Relaxed structures: P4/mbm Mo3B2(100) on P63/mmc Zr(10-11)

4 cells of Mo3B2(100) on 4 of Zr(10-11), with [001] along [2-1-1-3]; the film is strained by +4.2% and −3.7% in the plane and −0.1% along its normal. The learned potential PET-MAD placed the film on the substrate, for up to three pairs of terminations. DFT then relaxed up to 6 Å on each side of the interface, with the rest of the substrate held and the rest of the film rigid, and the same atoms of each slab alone.

The interface (32 B, 48 Mo and 40 Zr atoms), relaxed in r2SCAN+rVV10:
120
Lattice="1.6182 5.8546 0 -11.3271 5.8546 0 0 0 35.84" pbc="T T F"
Zr -0.006 1.281 6.63
Zr -8.097 7.136 6.63
Zr -4.861 7.136 6.63
Zr -1.624 7.136 6.63
Zr -6.483 4.511 7.018
Zr -3.246 4.511 7.018
Zr -0.01 4.511 7.018
Zr -8.101 10.366 7.018
Zr -4.847 2.523 8.901
Zr -1.61 2.523 8.901
Zr -9.701 8.378 8.901
Zr -6.465 8.378 8.901
Zr -8.092 5.689 9.392
Zr -4.856 5.689 9.392
Zr -1.62 5.689 9.392
Zr -9.711 11.543 9.392
Zr -6.473 3.852 11.424
Zr -3.236 3.852 11.424
Zr 0 3.852 11.424
Zr -8.091 9.707 11.424
Zr -1.618 1.148 11.834
Zr -9.709 7.003 11.834
Zr -6.473 7.003 11.834
Zr -3.236 7.003 11.834
Zr -4.928 5.217 13.821
Zr -9.76 11.034 13.833
Zr -8.062 5.113 13.942
Zr -1.603 5.186 13.998
Zr -3.117 2.454 14.163
Zr 0.052 2.458 14.232
Zr -8.052 8.212 14.181
Zr -4.887 8.35 14.231
Zr -9.668 6.206 16.303
Zr -3.081 7.297 16.34
Zr -3.849 4.46 16.419
Zr -9.408 9.246 16.456
Zr -6.509 6.797 17.07
Zr -1.341 2.448 17.211
Zr -7.365 3.879 17.151
Zr -0.492 5.393 17.16
Mo -4.609 3.189 18.608
Mo -3.794 6.125 18.63
Mo -9.853 7.601 18.614
Mo -9.047 10.578 18.609
B -0.601 0.716 18.847
B 0.229 3.64 18.777
B -5.849 5.081 18.792
B -5.055 8.001 18.806
Mo -8.184 5.672 19.322
Mo -7.403 8.592 19.323
Mo -2.136 4.194 19.354
Mo -1.337 7.121 19.35
B -4.55 4.755 20.178
B -10.613 6.238 20.197
B -3.744 7.694 20.181
B -9.799 9.168 20.166
Mo -0.647 2.276 20.512
Mo -6.725 3.729 20.498
Mo 0.16 5.2 20.513
Mo -5.921 6.657 20.498
Mo -3.586 2.991 21.423
Mo -2.779 5.919 21.426
Mo -8.842 7.388 21.41
Mo -8.028 10.312 21.402
B -1.501 4.038 21.767
B -7.569 5.499 21.753
B -0.686 6.966 21.762
B -6.756 8.426 21.752
Mo 0.871 3.469 22.442
Mo -5.208 4.926 22.444
Mo -4.396 7.856 22.444
Mo 0.059 0.544 22.451
B -2.858 4.372 23.121
B -8.923 5.837 23.111
B -2.044 7.3 23.119
B -8.111 8.767 23.111
Mo -1.51 2.483 23.506
Mo -7.582 3.944 23.501
Mo -0.7 5.406 23.507
Mo -6.776 6.873 23.498
Mo -4.57 3.211 24.422
Mo -3.76 6.139 24.422
Mo -9.829 7.602 24.422
Mo -9.02 10.53 24.422
B -0.63 0.707 24.773
B 0.179 3.634 24.773
B -5.889 5.098 24.773
B -5.08 8.025 24.773
Mo -2.176 4.202 25.414
Mo -8.244 5.666 25.414
Mo -1.367 7.129 25.414
Mo -7.435 8.593 25.414
B -4.539 4.771 26.134
B -10.607 6.235 26.134
B -3.73 7.698 26.134
B -9.798 9.162 26.134
Mo -0.554 2.253 26.514
Mo -6.622 3.716 26.514
Mo 0.255 5.18 26.514
Mo -5.813 6.644 26.514
Mo -3.678 3.011 27.38
Mo -2.869 5.938 27.38
Mo -8.937 7.402 27.38
Mo -8.128 10.329 27.38
B -1.486 4.032 27.675
B -7.554 5.496 27.675
B -0.677 6.96 27.675
B -6.745 8.424 27.675
Mo 0.06 0.525 28.508
Mo 0.869 3.453 28.508
Mo -5.199 4.916 28.508
Mo -4.39 7.844 28.508
B -2.724 4.349 28.954
B -8.792 5.812 28.954
B -1.915 7.276 28.954
B -7.983 8.74 28.954
Mo -1.613 2.495 29.267
Mo -0.804 5.422 29.267
Mo -6.872 6.886 29.267
Mo -6.063 9.813 29.267

The strained slab of P4/mbm Mo3B2(100) alone (32 B and 48 Mo atoms), relaxed in r2SCAN+rVV10:
80
Lattice="1.6182 5.8546 0 -11.3271 5.8546 0 0 0 24" pbc="T T F"
Mo -4.628 3.22 6.678
Mo -3.819 6.148 6.678
Mo -9.887 7.611 6.678
Mo -9.078 10.539 6.678
B -0.508 0.689 6.989
B 0.301 3.617 6.989
B -5.767 5.08 6.989
B -4.958 8.008 6.989
Mo -2.144 4.192 7.41
Mo -8.212 5.655 7.41
Mo -1.335 7.119 7.41
Mo -7.403 8.583 7.41
B -4.513 4.77 8.261
B -10.581 6.234 8.261
B -3.704 7.697 8.261
B -9.772 9.161 8.261
Mo -0.68 2.288 8.582
Mo -6.748 3.752 8.582
Mo 0.129 5.215 8.582
Mo -5.939 6.679 8.582
Mo -3.591 2.992 9.407
Mo -2.782 5.919 9.407
Mo -8.85 7.383 9.407
Mo -8.041 10.31 9.407
B -1.5 4.044 9.823
B -7.569 5.508 9.823
B -0.691 6.971 9.823
B -6.76 8.435 9.823
Mo 0.065 0.551 10.504
Mo 0.874 3.478 10.504
Mo -5.194 4.942 10.504
Mo -4.385 7.869 10.504
B -2.857 4.377 11.155
B -8.925 5.841 11.155
B -2.048 7.305 11.155
B -8.116 8.768 11.155
Mo -1.529 2.488 11.551
Mo -7.597 3.952 11.551
Mo -0.72 5.416 11.551
Mo -6.788 6.879 11.551
Mo -4.567 3.22 12.471
Mo -3.758 6.147 12.471
Mo -9.826 7.611 12.471
Mo -9.017 10.538 12.471
B -0.627 0.716 12.822
B 0.182 3.643 12.822
B -5.886 5.107 12.822
B -5.077 8.034 12.822
Mo -2.173 4.211 13.464
Mo -8.241 5.675 13.464
Mo -1.364 7.138 13.464
Mo -7.432 8.602 13.464
B -4.536 4.78 14.184
B -10.604 6.244 14.184
B -3.727 7.707 14.184
B -9.795 9.171 14.184
Mo -0.552 2.261 14.563
Mo -6.62 3.725 14.563
Mo 0.257 5.189 14.563
Mo -5.811 6.652 14.563
Mo -3.675 3.019 15.43
Mo -2.866 5.947 15.43
Mo -8.934 7.41 15.43
Mo -8.125 10.338 15.43
B -1.484 4.041 15.724
B -7.552 5.505 15.724
B -0.675 6.969 15.724
B -6.743 8.432 15.724
Mo 0.062 0.534 16.557
Mo 0.871 3.462 16.557
Mo -5.197 4.925 16.557
Mo -4.388 7.852 16.557
B -2.722 4.357 17.003
B -8.79 5.821 17.003
B -1.913 7.285 17.003
B -7.981 8.748 17.003
Mo -1.61 2.504 17.317
Mo -0.801 5.431 17.317
Mo -6.87 6.895 17.317
Mo -6.06 9.822 17.317

The interface (32 B, 48 Mo and 40 Zr atoms), relaxed in r2SCAN+rVV10:
120
Lattice="1.6182 5.8546 0 -11.3271 5.8546 0 0 0 35.84" pbc="T T F"
Zr -0.006 1.281 6.562
Zr -8.097 7.136 6.562
Zr -4.861 7.136 6.562
Zr -1.624 7.136 6.562
Zr -6.483 4.511 6.951
Zr -3.246 4.511 6.951
Zr -0.01 4.511 6.951
Zr -8.101 10.366 6.951
Zr -4.847 2.523 8.833
Zr -1.61 2.523 8.833
Zr -9.701 8.378 8.833
Zr -6.465 8.378 8.833
Zr -8.092 5.689 9.325
Zr -4.856 5.689 9.325
Zr -1.62 5.689 9.325
Zr -9.711 11.543 9.325
Zr -6.473 3.852 11.356
Zr -3.236 3.852 11.356
Zr 0 3.852 11.356
Zr -8.091 9.707 11.356
Zr -1.618 1.148 11.766
Zr -9.709 7.003 11.766
Zr -6.473 7.003 11.766
Zr -3.236 7.003 11.766
Zr -1.686 5.189 13.723
Zr -8.235 5.179 13.809
Zr -4.8 5.153 13.936
Zr -9.76 11.02 13.861
Zr 0.15 2.415 14.107
Zr -4.731 8.335 14.087
Zr -3.206 2.442 14.193
Zr -8.001 8.318 14.182
Zr -1.374 1.242 16.339
Zr -6.54 5.991 16.299
Zr -0.654 4.212 16.367
Zr -5.848 8.952 16.463
Zr -4.318 3.745 17.035
Zr -3.494 6.652 16.963
Zr -8.765 10.917 17.014
Zr -9.627 7.989 17.067
B -0.673 2.75 18.244
B -6.645 4.354 18.234
B 0.15 5.673 18.236
B -5.876 7.228 18.234
Mo -2.834 1.769 18.63
Mo -8.104 6.109 18.635
Mo -2.028 4.705 18.676
Mo -7.328 9.036 18.673
Mo 0.216 0.986 19.363
Mo 1.022 3.916 19.378
Mo -5.005 5.443 19.374
Mo -4.215 8.37 19.371
B -3.75 3.55 19.736
B -2.946 6.492 19.726
B -9.038 7.895 19.741
B -8.224 10.835 19.736
Mo -1.367 2.949 20.46
Mo -7.429 4.422 20.456
Mo -0.556 5.887 20.463
Mo -6.614 7.342 20.462
B -5.076 3.876 21.091
B -4.263 6.805 21.096
B -10.352 8.237 21.093
B -9.537 11.166 21.095
Mo -3.778 1.985 21.495
Mo -2.97 4.913 21.499
Mo -9.042 6.359 21.498
Mo -8.24 9.29 21.496
Mo -0.716 1.231 22.422
Mo 0.088 4.16 22.424
Mo -5.978 5.622 22.42
Mo -5.172 8.553 22.425
B -2.052 3.131 22.763
B -8.123 4.59 22.762
B -1.243 6.058 22.763
B -7.313 7.518 22.76
Mo -4.409 3.69 23.459
Mo -3.6 6.617 23.459
Mo -9.668 8.081 23.459
Mo -8.859 11.008 23.459
B -0.689 2.792 24.151
B -6.757 4.256 24.151
B 0.12 5.72 24.151
B -5.948 7.183 24.151
Mo -2.815 1.754 24.462
Mo -2.006 4.681 24.462
Mo -8.074 6.145 24.462
Mo -7.265 9.072 24.462
Mo 0.223 1.019 25.435
Mo 1.032 3.946 25.435
Mo -5.036 5.41 25.435
Mo -4.227 8.337 25.435
B -3.718 3.525 25.72
B -2.909 6.453 25.72
B -8.977 7.916 25.72
B -8.168 10.844 25.72
Mo -1.394 2.963 26.451
Mo -7.463 4.427 26.451
Mo -0.585 5.891 26.451
Mo -6.654 7.354 26.451
B -5.2 3.88 27.207
B -4.391 6.807 27.207
B -10.46 8.271 27.207
B -9.65 11.198 27.207
Mo -3.842 1.987 27.479
Mo -3.033 4.914 27.479
Mo -9.101 6.378 27.479
Mo -8.292 9.305 27.479
Mo -0.83 1.264 28.387
Mo -0.021 4.191 28.387
Mo -6.089 5.655 28.387
Mo -5.28 8.582 28.387
B -2.177 3.136 28.671
B -8.245 4.6 28.671
B -1.367 6.064 28.671
B -7.435 7.527 28.671
Mo -4.34 3.661 29.349
Mo -3.53 6.588 29.349
Mo -9.598 8.052 29.349
Mo -8.789 10.979 29.349

The strained slab of P4/mbm Mo3B2(100) alone (32 B and 48 Mo atoms), relaxed in r2SCAN+rVV10:
80
Lattice="1.6182 5.8546 0 -11.3271 5.8546 0 0 0 24" pbc="T T F"
B -0.775 2.833 6.459
B -6.843 4.297 6.459
B 0.034 5.76 6.459
B -6.034 7.224 6.459
Mo -2.748 1.761 6.808
Mo -1.938 4.689 6.809
Mo -8.007 6.152 6.808
Mo -7.197 9.08 6.808
Mo 0.158 1.041 7.506
Mo 0.967 3.968 7.506
Mo -5.101 5.431 7.506
Mo -4.292 8.359 7.506
B -3.772 3.553 7.848
B -2.963 6.48 7.848
B -9.031 7.944 7.848
B -8.222 10.871 7.848
Mo -1.406 2.987 8.635
Mo -7.474 4.451 8.635
Mo -0.597 5.915 8.635
Mo -6.665 7.378 8.635
B -5.101 3.878 9.211
B -4.292 6.806 9.211
B -10.36 8.269 9.211
B -9.551 11.197 9.211
Mo -3.82 2.001 9.653
Mo -3.011 4.928 9.653
Mo -9.079 6.392 9.653
Mo -8.27 9.319 9.653
Mo -0.709 1.252 10.575
Mo 0.1 4.179 10.575
Mo -5.968 5.643 10.575
Mo -5.159 8.57 10.575
B -2.078 3.149 10.908
B -8.146 4.613 10.908
B -1.269 6.077 10.908
B -7.337 7.54 10.908
Mo -4.43 3.713 11.608
Mo -3.62 6.64 11.608
Mo -9.689 8.104 11.608
Mo -8.88 11.031 11.608
B -0.71 2.816 12.3
B -6.778 4.279 12.3
B 0.099 5.743 12.3
B -5.969 7.206 12.3
Mo -2.836 1.777 12.611
Mo -2.026 4.704 12.611
Mo -8.095 6.168 12.611
Mo -7.286 9.095 12.611
Mo 0.202 1.042 13.584
Mo 1.011 3.969 13.584
Mo -5.057 5.433 13.584
Mo -4.248 8.36 13.584
B -3.739 3.549 13.869
B -2.93 6.476 13.869
B -8.998 7.939 13.869
B -8.189 10.867 13.869
Mo -1.415 2.986 14.6
Mo -7.484 4.45 14.6
Mo -0.606 5.914 14.6
Mo -6.674 7.377 14.6
B -5.221 3.903 15.357
B -4.412 6.83 15.357
B -10.48 8.294 15.357
B -9.671 11.221 15.357
Mo -3.863 2.01 15.628
Mo -3.054 4.938 15.628
Mo -9.122 6.401 15.628
Mo -8.313 9.329 15.628
Mo -0.851 1.287 16.536
Mo -0.042 4.215 16.536
Mo -6.11 5.678 16.536
Mo -5.3 8.605 16.536
B -2.197 3.16 16.82
B -8.265 4.623 16.82
B -1.388 6.087 16.82
B -7.456 7.551 16.82
Mo -4.36 3.684 17.498
Mo -3.551 6.611 17.498
Mo -9.619 8.075 17.498
Mo -8.81 11.002 17.498

The interface (32 B, 48 Mo and 40 Zr atoms), relaxed in r2SCAN+rVV10:
120
Lattice="1.6182 5.8546 0 -11.3271 5.8546 0 0 0 35.84" pbc="T T F"
Zr -0.006 1.281 6.593
Zr -8.097 7.136 6.593
Zr -4.861 7.136 6.593
Zr -1.624 7.136 6.593
Zr -6.483 4.511 6.981
Zr -3.246 4.511 6.981
Zr -0.01 4.511 6.981
Zr -8.101 10.366 6.981
Zr -4.847 2.523 8.864
Zr -1.61 2.523 8.864
Zr -9.701 8.378 8.864
Zr -6.465 8.378 8.864
Zr -8.092 5.689 9.355
Zr -4.856 5.689 9.355
Zr -1.62 5.689 9.355
Zr -9.711 11.543 9.355
Zr -6.473 3.852 11.387
Zr -3.236 3.852 11.387
Zr 0 3.852 11.387
Zr -8.091 9.707 11.387
Zr -1.618 1.148 11.797
Zr -9.709 7.003 11.797
Zr -6.473 7.003 11.797
Zr -3.236 7.003 11.797
Zr -4.882 5.112 13.831
Zr -8.147 5.248 13.91
Zr -9.692 10.97 13.877
Zr -1.665 5.449 13.963
Zr 0.126 2.342 14.071
Zr -4.695 8.141 14.088
Zr -7.971 8.326 14.276
Zr -2.964 2.789 14.402
Zr -6.287 6.673 16.249
Zr -1.349 0.818 16.262
Zr -0.323 3.679 16.421
Zr -6.873 3.789 16.355
Zr -3.649 5.065 16.808
Zr -9.674 6.886 16.766
Zr -3.008 7.97 16.947
Zr -8.778 9.859 16.882
Mo -2.243 3.175 18.144
Mo -8.176 4.982 18.184
Mo -1.408 6.107 18.169
Mo -7.39 7.898 18.164
B -4.496 3.864 18.821
B -9.722 8.381 18.78
B -10.504 5.453 18.852
B -3.674 6.755 18.887
Mo -0.535 1.467 19.143
Mo -5.826 5.768 19.127
Mo 0.249 4.398 19.211
Mo -5.033 8.697 19.196
Mo -3.636 2.112 20.096
Mo -2.809 5.021 20.102
Mo -8.864 6.57 20.102
Mo -8.052 9.488 20.096
B -1.449 3.176 20.441
B -7.52 4.65 20.459
B -0.649 6.122 20.455
B -6.709 7.567 20.453
Mo -5.19 4.071 21.113
Mo -4.376 6.988 21.125
Mo -10.429 8.493 21.103
Mo -9.619 11.431 21.121
B -2.835 3.494 21.83
B -8.885 4.998 21.825
B -2.023 6.423 21.831
B -8.079 7.924 21.828
Mo -1.509 1.622 22.164
Mo -0.703 4.548 22.166
Mo -6.762 6.023 22.172
Mo -5.96 8.949 22.176
Mo -4.556 2.364 23.1
Mo -3.743 5.29 23.101
Mo -9.812 6.758 23.104
Mo -9.005 9.683 23.101
B 0.205 2.786 23.443
B -5.862 4.252 23.448
B 1.013 5.712 23.445
B -5.05 7.179 23.45
Mo -2.151 3.351 24.143
Mo -8.219 4.814 24.143
Mo -1.342 6.278 24.143
Mo -7.41 7.742 24.143
B -4.49 3.917 24.83
B -3.681 6.844 24.83
B -9.749 8.308 24.83
B -8.94 11.235 24.83
Mo -0.59 1.42 25.146
Mo 0.219 4.347 25.146
Mo -5.849 5.811 25.146
Mo -5.04 8.738 25.146
Mo -3.538 2.133 26.088
Mo -2.729 5.061 26.088
Mo -8.797 6.524 26.088
Mo -7.988 9.451 26.088
B -1.431 3.177 26.532
B -7.5 4.641 26.532
B -0.622 6.104 26.532
B -6.69 7.568 26.532
Mo -5.162 4.077 27.084
Mo -4.353 7.004 27.084
Mo -10.421 8.467 27.084
Mo -9.612 11.395 27.084
B -2.816 3.509 27.856
B -8.884 4.973 27.856
B -2.006 6.436 27.856
B -8.075 7.9 27.856
Mo -1.492 1.63 28.254
Mo -0.683 4.557 28.254
Mo -6.751 6.021 28.254
Mo -5.942 8.948 28.254
Mo -3.819 5.294 28.941
Mo -9.887 6.757 28.941
Mo -3.01 8.221 28.941
Mo -9.078 9.685 28.941
B 0.281 2.765 29.239
B -5.787 4.228 29.239
B 1.09 5.692 29.239
B -4.978 7.156 29.239

The strained slab of P4/mbm Mo3B2(100) alone (32 B and 48 Mo atoms), relaxed in r2SCAN+rVV10:
80
Lattice="1.6182 5.8546 0 -11.3271 5.8546 0 0 0 24" pbc="T T F"
Mo -2.094 3.367 6.451
Mo -8.161 4.833 6.451
Mo -1.286 6.292 6.451
Mo -7.354 7.754 6.451
B -4.277 3.911 7.186
B -10.346 5.374 7.186
B -3.469 6.837 7.186
B -9.537 8.301 7.186
Mo -0.428 1.395 7.481
Mo 0.381 4.322 7.481
Mo -5.686 5.785 7.481
Mo -4.878 8.713 7.48
Mo -3.427 2.128 8.342
Mo -2.618 5.055 8.342
Mo -8.686 6.519 8.342
Mo -7.878 9.446 8.342
B -1.292 3.163 8.672
B -7.36 4.626 8.672
B -0.483 6.091 8.672
B -6.551 7.555 8.672
Mo -5.024 4.069 9.385
Mo -4.215 6.997 9.385
Mo -10.284 8.46 9.385
Mo -9.475 11.388 9.385
B -2.683 3.504 10.098
B -8.751 4.967 10.098
B -1.873 6.431 10.098
B -7.941 7.895 10.098
Mo -1.375 1.615 10.414
Mo -0.566 4.542 10.414
Mo -6.634 6.006 10.414
Mo -5.824 8.933 10.414
Mo -4.4 2.347 11.369
Mo -3.591 5.274 11.368
Mo -9.659 6.738 11.369
Mo -8.85 9.665 11.369
B 0.347 2.773 11.706
B -5.721 4.236 11.706
B 1.156 5.7 11.706
B -4.912 7.164 11.706
Mo -2 3.333 12.402
Mo -8.068 4.796 12.402
Mo -1.191 6.26 12.402
Mo -7.259 7.724 12.402
B -4.339 3.899 13.089
B -3.53 6.826 13.089
B -9.598 8.29 13.089
B -8.789 11.217 13.089
Mo -0.439 1.402 13.405
Mo 0.37 4.33 13.405
Mo -5.698 5.793 13.405
Mo -4.889 8.72 13.405
Mo -3.387 2.115 14.347
Mo -2.578 5.043 14.347
Mo -8.646 6.506 14.347
Mo -7.837 9.434 14.347
B -1.281 3.159 14.791
B -7.349 4.623 14.791
B -0.472 6.086 14.791
B -6.54 7.55 14.791
Mo -5.011 4.059 15.343
Mo -4.202 6.986 15.343
Mo -10.27 8.45 15.343
Mo -9.461 11.377 15.343
B -2.665 3.491 16.115
B -8.733 4.955 16.115
B -1.856 6.419 16.115
B -7.924 7.882 16.115
Mo -1.341 1.612 16.513
Mo -0.532 4.539 16.513
Mo -6.6 6.003 16.513
Mo -5.791 8.93 16.513
Mo -4.478 2.348 17.2
Mo -3.668 5.276 17.2
Mo -9.737 6.739 17.2
Mo -8.928 9.667 17.2
B 0.431 2.747 17.498
B -5.637 4.21 17.498
B 1.241 5.674 17.498
B -4.827 7.138 17.498
